Relaxed structures: InTc on amorphous Al2O3

The learned potential PET-MAD made the oxide and the electrode by melting and quenching. DFT then relaxed the atoms toward forces of 0.1 eV/Å.

A periodic stack of oxide and electrode (Al58In30O87Tc30), relaxed in r2SCAN:
205
Lattice="10.5 0 0 0 10.5 0 0 0 28.3541" pbc="T T T"
O 8.614 2.6 0.138
Al 1.321 3.248 0.349
O 0.521 6.915 0.28
O 8.754 5.998 0.418
O 6.138 6.908 0.445
O 8.54 8.528 0.407
O 4.082 10.432 0.44
Al 8.149 10.346 0.49
O 3.115 2.775 0.563
Al 4.445 1.568 0.654
O 10.419 4.199 1.017
O 1.5 9.663 1.041
Al 4.816 5.955 1.089
Al 7.149 7.984 1.341
O 0.734 1.72 1.377
O 3.203 6.568 1.387
O 6.656 9.604 1.533
Al 10.168 5.844 1.619
Al 8.867 2.54 1.903
O 8.282 0.842 1.995
O 5.545 1.653 2.039
O 7.534 3.67 2.458
O 5.497 5.24 2.504
Al 6.616 0.315 2.788
O 0.85 6.428 2.842
Al 1.733 9.721 2.757
Al 2.532 6.719 2.988
O 7.112 7.249 2.95
Al 7.385 5.38 3.08
Al 0.737 1.533 3.159
Al 6.142 2.832 3.202
O 9.129 5.732 3.22
O 9.924 2.731 3.345
O 2.434 0.724 3.397
O 0.138 10.278 3.452
O 2.483 8.368 3.664
O 3.067 5.412 4.013
O 5.794 9.658 4.099
O 6.897 1.513 4.17
O 4.819 3.373 4.222
Al 4.886 5.173 4.187
Al 10.359 6.366 4.325
Al 6.321 7.966 4.342
O 6.764 4.969 4.709
O 4.994 6.881 4.811
O 1.133 2.181 4.986
Al 10.256 3.28 5.006
O 0.171 7.931 5.125
Al 10.318 9.711 5.094
Al 2.354 0.962 5.176
O 0.526 4.934 5.249
Al 2.171 8.417 5.5
Al 2.313 5.133 5.633
Al 5.07 10.256 5.659
O 4 1.202 5.771
Al 7.53 1.531 5.823
O 8.714 2.978 5.817
O 7.295 8.029 5.795
O 1.471 10.032 5.788
Al 4.625 2.889 5.922
O 8.929 10.46 5.873
O 3.915 8.975 6.086
Al 7.439 4.227 6.197
O 2.578 6.821 6.236
O 3.47 4.098 6.369
O 6.307 2.86 6.494
Al 4.331 7.272 6.456
O 6.53 0.152 6.603
Al 7.812 9.421 6.802
O 7.967 5.484 7.203
Al 7.155 6.979 7.375
O 5.455 6.893 7.639
O 8.028 8.338 8.163
In 10.392 2.149 8.702
In 0.93 9.95 9.166
In 9.779 7.611 9.558
In 9.312 4.388 10.263
In 3.472 3.049 10.365
In 6.499 3.696 10.413
In 6.174 9.367 10.611
In 3.302 10.383 10.637
In 8.37 1.187 10.735
In 2.287 5.618 10.955
In 0.926 2.168 11.549
Tc 5.578 1.365 11.686
In 4.858 6.989 11.932
Tc 9.394 6.424 12.04
Tc 2.243 8.057 12.344
In 9.889 9.063 12.279
Tc 7.406 5.13 12.786
Tc 7.369 7.815 12.765
In 4.885 3.967 12.97
Tc 3.319 1.634 13.055
Tc 4.421 9.749 13.119
Tc 7.204 10.364 13.074
Tc 7.439 2.639 13.168
Tc 9.838 3.792 13.198
Tc 1.596 10.375 13.295
Tc 9.588 1.026 13.407
Tc 2.14 4.117 13.444
Tc 1.063 6.28 13.459
Tc 5.467 1.285 14.4
Tc 3.533 7.786 14.431
Tc 1.159 2.157 14.612
Tc 6.048 6.481 14.659
In 9.135 6.01 14.862
Tc 3.724 5.42 15.029
Tc 8.378 8.759 15.011
Tc 3.132 0.1 15.206
Tc 5.792 9.229 15.21
Tc 7.909 0.837 15.377
Tc 9.341 2.966 15.445
In 0.963 8.341 15.387
Tc 3.471 2.695 15.534
In 6.429 3.779 15.551
Tc 10.368 0.269 15.851
In 1.023 4.753 16.192
Tc 7.401 7.256 16.569
Tc 5.692 0.751 16.778
In 4.492 7.172 17.083
Tc 8.793 4.631 17.228
Tc 3.595 4.38 17.278
In 1.456 2.065 17.499
In 8.435 9.743 17.691
In 7.742 2.22 17.891
In 3.599 9.916 18.042
In 6.222 5.082 18.207
In 0.841 9.539 18.227
In 2.035 6.521 18.596
In 9.498 6.956 18.569
In 6.105 8.749 18.835
In 4.82 2.343 18.891
In 9.882 3.701 19.477
O 2.029 6.107 20.9
O 9.605 7.455 20.947
O 5.643 1.742 20.992
O 4.843 4.555 21.446
O 7.408 4.077 21.703
Al 0.574 6.794 21.676
O 6.727 7.039 21.664
Al 6.389 0.436 21.923
Al 3.402 5.512 21.858
O 7.26 9.432 21.883
Al 6.32 5.4 22.01
Al 8.275 7.982 21.952
Al 9.191 4.074 22.102
Al 5.847 2.987 22.25
Al 5.584 8.314 22.466
O 10.407 5.382 22.624
O 4.015 7.133 22.592
O 4.929 10.036 22.648
O 1.18 7.886 22.959
O 7.015 1.646 23.095
O 2.632 4.617 23.223
O 4.558 2.411 23.59
O 8.879 7.766 23.646
O 9.185 3.362 23.657
O 5.998 4.982 23.687
Al 4.212 0.578 23.851
Al 2.688 7.38 23.915
Al 0.976 4.962 23.991
O 6.205 7.914 24.077
Al 2.861 3.045 24.24
O 2.553 1.079 24.282
Al 8.1 2.26 24.36
Al 10.49 7.812 24.502
Al 5.604 6.331 24.639
O 1.179 3.391 24.752
O 3.007 8.961 24.839
O 1.24 6.493 24.883
O 0.222 9.58 25.03
Al 7.767 7.872 25.1
O 3.962 6.629 25.178
Al 1.841 10.261 25.25
O 5.108 0.618 25.388
O 9.377 1.491 25.4
Al 5.204 2.392 25.575
O 7.766 9.627 25.587
O 6.938 2.61 25.662
O 3.744 3.375 25.776
Al 10.452 2.89 25.909
O 6.832 6.497 25.95
Al 9.363 10.324 25.979
O 9.379 7.61 26.102
Al 3.964 8.092 26.12
Al 6.242 10.166 26.39
O 9.72 4.33 26.473
O 5.358 8.769 26.755
O 1.918 10.427 26.999
O 0.831 2.239 27.311
Al 6.405 5.771 27.45
Al 7.076 2.496 27.513
Al 3.697 3.794 27.511
O 2.873 7.876 27.488
O 7.046 0.638 27.637
O 5.21 2.463 27.582
O 7.188 4.293 27.689
O 9.677 10.48 27.73
O 2.14 4.729 27.83
O 4.714 5.21 27.845
Al 9.505 7.369 27.83
Al 8.974 4.324 28.012
Al 0.731 0.654 28.242
Al 2.138 6.434 28.209
Al 2.804 9.504 28.227

A periodic stack of oxide and electrode (Al58In30O87Tc30), relaxed in r2SCAN:
205
Lattice="10.5 0 0 0 10.5 0 0 0 27.8224" pbc="T T T"
O 2.001 2.086 0.241
O 6.758 2.861 0.253
O 6.45 7.912 0.571
O 1.811 10.092 0.716
Al 7.914 1.601 0.774
Al 1.773 8.284 0.775
O 3.724 8.343 0.999
Al 10.431 10.279 0.966
O 4.726 4.009 1.096
O 10.42 3.516 1.224
Al 6.565 4.52 1.175
Al 1.024 4.997 1.314
O 1.847 6.692 1.575
O 0.08 8.581 1.649
Al 2.055 1.107 1.667
O 9.988 5.699 2.061
O 0.467 0.871 2.348
O 8.31 0.977 2.305
O 6.238 5.916 2.34
Al 6.781 7.576 2.337
Al 3.752 3.661 2.538
O 7.596 3.953 2.482
Al 9.336 4.094 2.501
O 2.236 4.56 2.702
Al 10.049 7.32 2.748
Al 4.055 8.539 2.722
O 3.292 1.887 2.757
O 5.755 8.813 3.112
Al 2.22 6.264 3.237
O 8.342 7.649 3.168
Al 9.608 1.217 3.446
O 3.184 9.775 3.644
O 3.696 7.077 3.679
O 9.646 2.993 3.867
O 4.757 4.089 3.929
Al 6.656 4.877 3.925
O 0.789 6.927 4.012
Al 3.719 0.908 4.168
O 5.451 0.777 4.613
O 8.541 5.4 4.634
O 9.673 0.098 4.712
Al 5.969 9.558 4.782
O 6.324 6.476 4.892
Al 8.04 7.163 4.973
O 7.014 3.493 5.113
Al 8.783 3.748 5.245
Al 4.657 6.925 5.255
O 7.42 8.924 5.432
Al 3.903 4.089 5.531
Al 2.917 9.332 5.536
O 2.337 3.239 5.56
O 4.614 8.689 5.633
Al 6.166 2.077 5.739
O 2.93 0.603 5.757
Al 0.616 7.054 5.821
O 9.498 7.792 5.865
Al 9.043 9.579 5.92
O 3.879 5.683 6.103
O 1.799 8.267 6.16
O 4.636 2.696 6.422
O 9.763 3.008 6.543
O 0.704 5.462 6.483
O 7.401 1.273 6.557
Al 0.937 3.775 6.613
Al 3.001 1.986 6.916
Al 8.875 1.576 7.416
O 9.449 10.385 7.44
O 1.799 2.895 7.905
In 2.068 5.868 9.251
In 3.227 0.209 9.459
In 9.771 9.496 9.46
In 8.175 2.917 9.685
Tc 2.647 2.968 9.815
In 4.074 8 9.974
In 5.389 2.008 10.343
In 6.989 5.486 10.29
In 0.344 1.541 10.435
In 10.011 5.538 10.529
In 4.351 4.708 11.211
In 8.017 8.225 11.371
Tc 1.582 3.859 11.694
In 8.402 0.669 11.894
Tc 2.986 1.505 12.139
Tc 5.591 7.123 12.143
In 2.524 6.771 12.249
In 1.251 9.773 12.18
In 4.966 9.861 12.161
Tc 9.487 3.357 12.274
In 6.76 3.128 12.817
Tc 10.352 7.431 12.786
Tc 8.433 5.677 12.872
Tc 0.754 2.012 13.393
Tc 4.662 1.601 13.919
In 3.138 3.926 14.026
Tc 9.259 9.349 13.973
Tc 6.77 0.389 14.099
In 0.415 5.058 14.12
Tc 6.693 8.388 14.101
Tc 8.819 1.743 14.547
In 6.097 5.548 14.495
In 4.007 7.697 14.643
Tc 1.276 8.059 14.684
In 2.588 0.061 14.776
Tc 8.623 7.102 15.012
Tc 8.501 4.119 15.12
Tc 0.001 0.368 15.653
Tc 1.15 2.672 15.817
In 6.387 2.569 16.118
Tc 2.074 6.098 16.065
Tc 3.665 2.39 16.229
Tc 8.11 9.647 16.276
Tc 4.204 5.002 16.419
Tc 6.154 7.565 16.46
Tc 10.422 8.183 16.624
In 5.255 10.282 16.553
Tc 10.247 4.71 16.817
Tc 7.382 5.078 17.108
In 9.146 2.235 17.473
Tc 8.233 7.338 17.703
In 1.92 0.882 17.896
In 3.768 7.508 17.928
Tc 0.828 6.549 18.112
Tc 9.693 10.092 18.079
In 2.215 4.089 18.152
In 5.391 4.526 18.878
In 9.099 5.294 19.374
In 1.489 8.823 19.38
Tc 9.193 8.304 19.555
Al 3.033 0.944 20.568
O 4.374 2.237 20.619
O 7.314 1.381 20.817
O 7.577 8.833 20.796
O 4.524 4.824 21.036
O 9.719 3.876 21.052
O 1.946 10.145 21.125
O 1.991 2.389 21.248
Al 8.401 10.364 21.272
O 9.759 1.204 21.412
Al 5.645 1.315 21.426
Al 8.614 2.53 21.376
O 4.523 10.411 21.369
Al 3.444 3.496 21.539
Al 0.786 3.573 21.825
Al 7.113 7.529 21.822
Al 0.47 0.053 21.887
O 5.264 7.602 21.866
O 9.828 9.242 22.133
O 2.055 4.789 22.154
O 6.972 5.715 22.197
Al 5.178 5.869 22.214
Al 4.376 9.041 22.446
O 7.9 0.047 23.039
O 8.063 3.036 23.021
O 5.813 1.856 23.072
O 3.72 3.348 23.378
Al 7.879 4.766 23.412
O 7.682 7.885 23.448
O 0.853 0.411 23.594
O 0.385 3.215 23.573
O 2.952 8.971 23.589
Al 2.912 4.877 23.691
Al 8.943 9.158 23.705
O 4.451 5.814 23.87
O 5.32 9.374 23.938
Al 7.43 1.511 23.951
O 9.3 5.381 24.265
Al 1.45 9.459 24.391
Al 0.141 1.726 24.496
Al 4.819 2.397 24.466
Al 6.628 8.534 24.723
O 10.457 8.568 24.671
Al 0.206 4.498 24.781
O 3.725 1.134 25.031
O 9.017 1.295 25.028
O 6.972 4.866 24.957
O 1.787 5.343 24.974
Al 3.895 9.847 24.973
O 6.301 1.557 25.399
O 7.996 9.391 25.404
Al 5.316 5.523 25.484
O 1.121 2.045 25.888
O 4.746 3.799 25.902
O 6.211 7.212 25.868
O 2.286 9.922 25.877
Al 8.46 5.081 26.034
O 9.847 3.974 26.276
Al 10.255 8.054 26.356
O 4.956 9.431 26.434
Al 8.729 0.206 26.461
Al 2.594 1.165 26.55
Al 2.278 5.984 26.626
O 8.994 6.835 26.562
Al 5.764 0.509 26.728
O 4.016 6.455 26.658
O 1.34 7.494 26.965
Al 7.393 7.069 27.208
O 9.868 9.531 27.209
Al 0.392 2.844 27.439
Al 4.809 7.944 27.445
O 4.402 1.382 27.465
Al 5.048 3.011 27.484
O 1.623 4.682 27.535
O 7.271 5.34 27.534
O 7.276 0.289 27.559
O 9.562 1.404 27.742

A periodic stack of oxide and electrode (Al58In30O87Tc30), relaxed in r2SCAN:
205
Lattice="10.5 0 0 0 10.5 0 0 0 28.7279" pbc="T T T"
O 8.51 8.97 0.113
O 0.783 1.233 0.308
O 6.242 0.6 0.367
O 8.441 2.447 0.526
O 5.906 7.971 0.455
Al 6.635 6.405 0.596
Al 6.823 9.426 0.694
Al 9.608 7.722 0.754
Al 9.965 1.951 1.194
Al 3.581 6.529 1.224
Al 2.279 1.903 1.291
O 5.143 5.527 1.332
Al 2.143 9.233 1.461
O 8.18 6.872 1.584
Al 7.264 1.451 1.746
O 0.626 8.195 1.724
O 3.277 3.24 2.001
O 2.466 0.336 2.231
O 6.176 2.712 2.247
O 3.379 8.113 2.205
Al 4.954 3.902 2.276
O 2.326 5.711 2.285
O 0.766 2.59 2.374
O 7.098 10.095 2.371
O 9.046 1.298 2.6
Al 1.217 6.932 2.943
Al 8.433 6.494 3.234
O 10.178 6.167 3.307
Al 2.548 4.091 3.41
Al 10.316 1.785 3.705
O 4.294 4.617 3.817
O 8.044 4.915 3.919
Al 2.501 0.686 3.969
Al 7.011 9.39 3.95
Al 3.744 8.217 4.051
O 8.212 7.979 4.185
O 5.611 8.338 4.229
O 1.876 7.816 4.317
O 2.861 2.342 4.434
O 0.781 0.492 4.489
Al 10.037 4.851 4.509
O 1.369 4.74 4.658
O 3.523 9.94 4.657
O 9.914 3.073 4.783
O 7.047 0.124 5.285
Al 4.512 5.25 5.427
O 4.01 6.966 5.429
O 5.591 2.801 5.663
Al 7.591 4.752 5.65
Al 3.89 2.564 5.893
O 6.156 5.761 5.929
O 9.11 5.822 5.907
Al 5.658 7.586 5.924
Al 8.786 7.596 5.864
O 10.221 8.563 6.019
Al 1.404 7.806 6.056
Al 0.378 10.236 6.103
Al 6.865 1.807 6.273
O 3.422 4.234 6.402
Al 9.789 2.688 6.549
O 8.04 3.193 6.466
Al 1.711 4.767 6.473
Al 3.572 10.034 6.474
O 7.308 8.178 6.645
O 1.917 9.429 6.675
O 9.904 0.974 6.77
O 3.587 1.193 6.914
O 1.494 6.386 6.941
O 5.013 9.083 6.854
Al 6.648 9.824 6.904
O 0.605 3.616 7.188
O 6.802 0.815 7.724
In 3.444 1.476 9.385
In 9.773 0.54 9.492
In 0.959 3.04 9.518
In 7.556 6.476 9.714
In 8.424 3.547 9.97
In 4.664 7.08 10.163
In 6.155 1.88 10.263
In 9.999 8.236 10.321
In 3.608 4.223 10.602
In 0.335 5.556 10.725
In 2.552 9.522 10.656
In 6.364 4.61 11.969
In 5.421 9.869 12.114
In 8.62 10.443 12.131
In 1.128 1.535 12.221
In 2.658 7.222 12.479
In 8.12 7.296 12.541
Tc 4.201 2.005 12.722
In 9.312 3.771 12.729
Tc 1.716 4.201 12.827
Tc 0.652 9.219 12.829
Tc 5.372 7.124 12.916
Tc 6.838 1.994 13.056
Tc 4.014 4.769 13.442
Tc 0.117 6.481 13.469
Tc 2.986 10.406 13.605
Tc 6.884 8.872 14.533
Tc 4.366 8.5 14.658
Tc 9.533 8.833 14.7
Tc 5.573 0.477 14.816
Tc 8.35 0.769 14.789
Tc 2.74 2.343 14.768
Tc 5.392 3.253 14.777
Tc 6.408 5.844 14.799
Tc 0.73 0.334 14.85
Tc 0.185 2.704 14.905
Tc 8.828 5.8 14.981
Tc 7.961 3.359 15.145
Tc 1.508 4.986 15.066
In 1.603 7.941 15.385
Tc 3.796 5.141 15.972
Tc 2.972 10.41 16.202
Tc 6.808 1.628 16.696
Tc 7.784 9.621 16.652
Tc 4.241 2.116 16.784
Tc 6.367 7.309 16.802
Tc 9.45 1.558 16.922
Tc 4.016 7.492 16.89
Tc 0.023 9.9 17.038
In 10.02 4.369 17.139
In 6.354 4.424 17.305
In 9.277 7.349 17.332
In 1.579 1.928 17.511
In 5.265 9.944 17.72
In 1.82 5.902 18.052
In 2.091 8.871 18.485
In 3.739 3.922 18.813
In 8.275 2.96 19.069
In 8.409 10.488 19.108
In 5.677 6.335 19.603
O 10.255 9.545 21.603
O 6.791 6.592 21.727
O 2.442 10.247 21.728
Al 8.613 10.461 21.743
Al 8.274 2.614 21.832
O 3.219 7.086 21.935
O 9.643 1.388 22.029
O 4.725 1.88 22.063
O 1.438 2.312 22.097
O 6.951 3.947 22.07
O 5.185 9.291 22.096
Al 0.81 0.433 22.164
O 7.226 1.086 22.166
O 9.554 6.531 22.241
Al 3.33 8.827 22.25
O 9.311 3.963 22.445
O 3.67 4.109 22.422
Al 8.089 5.431 22.412
Al 3.093 2.333 22.545
Al 6.485 8.102 22.545
Al 5.648 0.466 22.612
Al 5.373 3.503 22.574
Al 9.696 8.221 22.552
O 8.033 8.976 22.65
Al 2.87 5.668 22.897
Al 0.412 3.505 22.96
O 1.168 5.152 23.28
O 0.826 0.066 23.935
Al 10.233 6.164 24.022
O 3.062 8.637 24.021
O 0.15 7.935 24.054
O 8.272 5.874 24.204
O 3.037 1.835 24.255
O 5.459 3.348 24.339
O 6.003 7.785 24.255
O 5.426 0.443 24.356
O 3.772 5.902 24.495
O 0.419 2.883 24.625
Al 4.273 7.597 24.827
Al 1.433 9.007 24.832
Al 1.491 1.309 24.999
Al 4.591 1.947 25.154
Al 7.134 6.741 25.249
Al 4.812 4.678 25.377
O 0 5.613 25.8
Al 5.578 10.015 25.899
O 5.936 5.783 26.025
O 2.057 10.261 26.049
O 3.887 3.429 26.202
Al 0.244 3.752 26.185
O 1.805 7.672 26.209
O 4.455 8.611 26.317
O 8.344 7.337 26.444
O 7.131 9.758 26.514
O 4.816 0.94 26.635
O 1.287 2.046 26.694
O 9.175 3.928 27.026
Al 8.613 9.088 27.008
O 10.126 9.908 26.952
Al 9.083 5.817 27.131
Al 2.64 3.063 27.316
Al 1.346 6.291 27.26
Al 2.948 8.513 27.27
O 1.58 4.481 27.352
Al 1.06 0.233 27.498
O 6.149 3.088 27.84
Al 7.75 3.596 28.071
Al 5.202 1.703 28.156
O 10.302 6.623 28.248
O 7.666 5.385 28.308
O 2.846 6.924 28.365
O 2.246 9.595 28.492
O 3.393 2.052 28.568

A periodic stack of oxide and electrode (Al58In30O87Tc30), relaxed in r2SCAN:
205
Lattice="10.5 0 0 0 10.5 0 0 0 27.9313" pbc="T T T"
O 9.123 5.607 0.031
O 8.444 0.109 0.271
O 8.304 2.675 0.541
Al 5.114 4.905 0.544
Al 7.86 6.805 0.676
O 5.562 3.145 0.766
O 6.094 6.305 0.785
O 3.391 5.057 1.023
O 3.956 8.282 1.135
O 4.783 0.503 1.173
O 0.865 6.175 1.335
Al 2.305 7.405 1.283
Al 3.144 9.961 1.332
Al 0.944 1.879 1.439
O 7.204 8.318 1.65
Al 7.119 2.964 1.755
Al 8.706 0.502 1.931
O 1.77 3.3 1.923
O 2.353 0.923 2.037
Al 5.512 7.803 1.973
O 1.668 8.948 2.028
O 8.621 6.476 2.327
O 10.061 1.561 2.488
Al 2.326 4.897 2.537
O 7.176 1.267 2.556
O 9.432 9.539 2.595
Al 5.566 0.545 2.773
Al 10.282 6.088 2.759
O 6.932 4.253 2.853
O 2.764 6.641 2.899
Al 8.41 8.173 2.973
O 5.427 9.338 3.143
Al 2.911 2.28 3.181
O 5.392 6.748 3.505
Al 0.605 9.042 3.514
O 3.467 3.966 3.6
O 0.768 4.976 3.69
O 4.496 1.546 3.765
O 10.114 7.528 3.88
Al 6.643 5.484 4.034
Al 10.495 1.471 4.186
O 1.668 1.957 4.429
Al 3.62 7.09 4.37
O 7.687 8.251 4.633
O 0.112 10.297 4.714
Al 6.049 8.976 4.774
O 1.997 8.417 4.871
O 9.148 2.119 5.141
Al 4.048 4.339 5.23
O 6.217 0.196 5.285
O 8.005 5.702 5.277
O 5.69 4.837 5.398
Al 1.216 5.04 5.403
O 2.934 5.733 5.455
Al 9.098 7.14 5.479
O 4.524 8.307 5.452
Al 4.879 1.527 5.586
Al 7.602 1.262 5.852
O 3.403 0.477 6.144
O 6.429 2.521 6.139
O 3.712 2.873 6.099
O 0.205 6.259 6.101
Al 3.162 9.257 6.087
Al 2.132 1.963 6.2
O 1.02 3.573 6.334
Al 1.037 7.769 6.385
Al 10.008 10.277 6.447
Al 7.098 4.273 6.527
O 9.927 8.506 6.486
Al 9.973 2.733 6.688
O 0.558 1.217 6.881
O 8.488 0.346 6.965
O 8.681 3.726 7.305
O 2.294 8.437 7.383
In 6.008 5.375 8.922
In 3.394 7.125 9.012
In 5.923 8.724 9.066
In 9.216 4.859 9.45
In 2.915 4.378 9.515
In 2.648 1.523 9.552
In 10.45 7.484 9.797
In 10.331 10.496 10.095
In 8.231 1.988 10.542
In 5.335 2.769 10.633
In 3.634 9.656 10.713
In 7.541 7.392 11.123
In 0.581 2.91 11.328
Tc 7.418 4.544 11.497
In 2.094 6.584 11.603
Tc 5.095 5.614 11.729
Tc 3.052 3.869 12.335
Tc 10.138 8.807 12.333
Tc 9.647 6.08 12.422
Tc 4.908 7.917 12.381
Tc 1.583 0.371 12.485
Tc 9.48 0.822 12.803
In 4.212 1.258 12.873
In 7.166 9.711 12.914
Tc 6.917 2.018 13.056
Tc 8.955 3.695 13.12
Tc 2.637 8.824 13.321
Tc 1.096 4.636 13.507
Tc 5.353 3.867 13.596
In 6.756 6.302 14.003
Tc 0.92 7.192 14.161
In 3.571 6.121 14.325
Tc 8.948 7.92 14.395
In 0.806 2.135 14.578
Tc 0.462 9.796 14.569
Tc 4.957 8.816 14.722
Tc 8.582 1.149 15.038
Tc 3.329 3.228 15.024
Tc 9.509 5.348 15.007
Tc 3.035 0.298 15.105
Tc 5.901 0.726 15.127
Tc 7.577 3.556 15.193
Tc 7.463 9.169 15.863
Tc 5.371 4.711 16.018
Tc 1.278 5.212 15.978
In 2.406 8.252 16.383
Tc 5.113 7.209 16.544
Tc 10.198 7.803 16.508
Tc 10.257 0.179 16.635
Tc 4.821 2.179 16.757
In 7.74 6.373 16.891
In 9.732 3.103 16.991
In 4.676 9.954 17.43
In 2.097 1.552 17.509
In 7.398 0.953 17.694
In 3.277 4.477 17.792
In 6.888 3.757 18.197
In 0.014 5.798 18.301
In 8.991 9.038 18.601
In 6.284 8.048 18.987
O 9.866 5.831 20.376
O 0.349 0.439 20.921
O 3.256 0.178 21.379
Al 0.032 7.167 21.353
O 1.549 8.149 21.381
O 8.138 1.668 21.535
Al 9.319 4.595 21.508
Al 1.627 9.966 21.467
O 10.48 3.257 21.72
Al 9.823 1.506 21.755
O 7.612 4.349 21.775
O 5.242 2.805 21.881
Al 3.852 1.664 22.019
O 9.348 8.11 22.131
Al 6.986 2.733 22.185
O 6.567 7.199 22.242
O 2.875 3.158 22.324
O 1.13 5.848 22.28
Al 1.383 4.025 22.51
O 3.721 5.772 22.71
Al 2.443 7.106 22.675
O 3.89 8.212 22.845
Al 4.418 4.13 22.89
Al 7.832 8.346 22.928
Al 7.503 5.787 23.044
O 9.288 5.471 23.115
Al 5.08 6.901 23.238
O 1.737 10.124 23.286
O 9.789 1.024 23.55
O 5.947 5.058 23.529
Al 3.499 9.804 23.471
O 7.336 9.861 23.499
O 4.327 0.871 23.608
O 6.91 2.111 23.957
Al 8.091 0.751 24.116
Al 0.244 5.939 24.119
O 1.009 4.273 24.203
O 7.789 7.201 24.334
O 1.512 7.287 24.318
Al 0.682 0.407 24.423
O 4.54 3.476 24.602
Al 5.281 1.888 24.689
O 5.188 6.811 25.079
O 3.44 9.216 25.206
O 1.35 1.814 25.333
Al 5.401 4.988 25.341
Al 0.61 3.411 25.659
Al 1.875 8.368 25.748
O 10.069 5.861 25.75
Al 6.798 7.316 25.792
O 8.36 0.519 25.875
O 0.909 9.892 25.862
O 9.395 3.193 26.106
O 7.04 5.28 26.083
O 5.127 1.111 26.306
Al 8.709 4.851 26.423
O 6.084 9.092 26.411
Al 4.51 9.863 26.432
Al 1.759 0.856 26.816
O 4.447 4.691 26.823
O 1.294 4.435 26.983
Al 7.741 9.622 26.952
O 8.032 7.84 27.069
Al 9.019 1.669 27.228
O 1.67 7.382 27.259
Al 0.393 6.015 27.443
O 3.005 2.324 27.485
Al 2.895 4.091 27.527
O 3.009 10.219 27.469
O 0.353 1.434 27.778
Al 4.65 1.808 27.912
